Relaxed crystal structures

ThIr2H2 (P6/mmm), relaxed in r2SCAN+rVV10:
{"group": "P6/mmm", "cell": {"a": 4.458, "c": 3.815}, "sites": [["Th", "1a", 0, 0, 0], ["Ir", "2d", "1/3", "2/3", 0.5], ["H", "2c", "1/3", "2/3", 0]]}

ThAl2 (P6/mmm), relaxed in r2SCAN+rVV10:
{"group": "P6/mmm", "cell": {"a": 4.398, "c": 4.168}, "sites": [["Th", "1a", 0, 0, 0], ["Al", "2d", "1/3", "2/3", 0.5]]}

ThGe2 (P6/mmm), relaxed in r2SCAN+rVV10:
{"group": "P6/mmm", "cell": {"a": 4.39, "c": 4.049}, "sites": [["Th", "1a", 0, 0, 0], ["Ge", "2d", "1/3", "2/3", 0.5]]}

Ba2Th5Si12 (P6/mmm), relaxed in r2SCAN+rVV10:
{"group": "P6/mmm", "cell": {"a": 4.119, "c": 29.888}, "sites": [["Th", "1a", 0, 0, 0], ["Th", "2e", 0, 0, 0.1389], ["Th", "2e", 0, 0, 0.2774], ["Ba", "2e", 0, 0, 0.4258], ["Si", "4h", "1/3", "2/3", 0.0695], ["Si", "4h", "1/3", "2/3", 0.2085], ["Si", "4h", "1/3", "2/3", 0.3485]]}

La2ThSi4 (P6/mmm), relaxed in r2SCAN+rVV10:
{"group": "P6/mmm", "cell": {"a": 4.108, "c": 11.769}, "sites": [["Th", "1a", 0, 0, 0], ["La", "2e", 0, 0, 0.3495], ["Si", "4h", "1/3", "2/3", 0.1784]]}

Ca2Th5Si12 (P6/mmm), relaxed in r2SCAN+rVV10:
{"group": "P6/mmm", "cell": {"a": 4.084, "c": 28.834}, "sites": [["Th", "1a", 0, 0, 0], ["Th", "2e", 0, 0, 0.1456], ["Th", "2e", 0, 0, 0.2902], ["Ca", "2e", 0, 0, 0.4333], ["Si", "4h", "1/3", "2/3", 0.0728], ["Si", "4h", "1/3", "2/3", 0.2183], ["Si", "4h", "1/3", "2/3", 0.3647]]}

La2Th5Si12 (P6/mmm), relaxed in r2SCAN+rVV10:
{"group": "P6/mmm", "cell": {"a": 4.107, "c": 28.436}, "sites": [["Th", "1a", 0, 0, 0], ["Th", "2e", 0, 0, 0.1463], ["Th", "2e", 0, 0, 0.2935], ["La", "2e", 0, 0, 0.4375], ["Si", "4h", "1/3", "2/3", 0.0733], ["Si", "4h", "1/3", "2/3", 0.2196], ["Si", "4h", "1/3", "2/3", 0.3667]]}

Ac2Th5Si12 (P6/mmm), relaxed in r2SCAN+rVV10:
{"group": "P6/mmm", "cell": {"a": 4.128, "c": 28.966}, "sites": [["Th", "1a", 0, 0, 0], ["Th", "2e", 0, 0, 0.1431], ["Th", "2e", 0, 0, 0.2867], ["Ac", "2e", 0, 0, 0.4326], ["Si", "4h", "1/3", "2/3", 0.0717], ["Si", "4h", "1/3", "2/3", 0.2146], ["Si", "4h", "1/3", "2/3", 0.3582]]}

Th3Si5 (P-62m), relaxed in r2SCAN+rVV10:
{"group": "P-62m", "cell": {"a": 6.762, "c": 4.378}, "sites": [["Th", "3f", 0.6565, 0, 0], ["Si", "2d", "1/3", "2/3", 0.5], ["Si", "3g", 0.2875, 0, 0.5]]}

AcThSi4 (P6/mmm), relaxed in r2SCAN+rVV10:
{"group": "P6/mmm", "cell": {"a": 4.139, "c": 8.805}, "sites": [["Th", "1a", 0, 0, 0], ["Ac", "1b", 0, 0, 0.5], ["Si", "4h", "1/3", "2/3", 0.2378]]}

BaTh2Si6 (P6/mmm), relaxed in r2SCAN+rVV10:
{"group": "P6/mmm", "cell": {"a": 4.104, "c": 13.431}, "sites": [["Ba", "1b", 0, 0, 0.5], ["Th", "2e", 0, 0, 0.1522], ["Si", "2c", "1/3", "2/3", 0], ["Si", "4h", "1/3", "2/3", 0.314]]}

ThNi2 (P6/mmm), relaxed in r2SCAN+rVV10:
{"group": "P6/mmm", "cell": {"a": 4.06, "c": 3.758}, "sites": [["Th", "1a", 0, 0, 0], ["Ni", "2d", "1/3", "2/3", 0.5]]}

Ac2ThNi4 (P6/mmm), relaxed in r2SCAN:
{"group": "P6/mmm", "cell": {"a": 4.137, "c": 11.641}, "sites": [["Th", "1a", 0, 0, 0], ["Ac", "2e", 0, 0, 0.3219], ["Ni", "4h", "1/3", "2/3", 0.1542]]}

Ac2Th5Ni12 (P6/mmm), relaxed in r2SCAN+rVV10:
{"group": "P6/mmm", "cell": {"a": 4.077, "c": 26.539}, "sites": [["Th", "1a", 0, 0, 0], ["Th", "2e", 0, 0, 0.1407], ["Th", "2e", 0, 0, 0.2807], ["Ac", "2e", 0, 0, 0.4246], ["Ni", "4h", "1/3", "2/3", 0.0701], ["Ni", "4h", "1/3", "2/3", 0.2113], ["Ni", "4h", "1/3", "2/3", 0.3503]]}

BaTh2Si6 (P6/mmm), relaxed in r2SCAN:
{"group": "P6/mmm", "cell": {"a": 4.113, "c": 13.495}, "sites": [["Ba", "1b", 0, 0, 0.5], ["Th", "2e", 0, 0, 0.1511], ["Si", "2c", "1/3", "2/3", 0], ["Si", "4h", "1/3", "2/3", 0.3136]]}
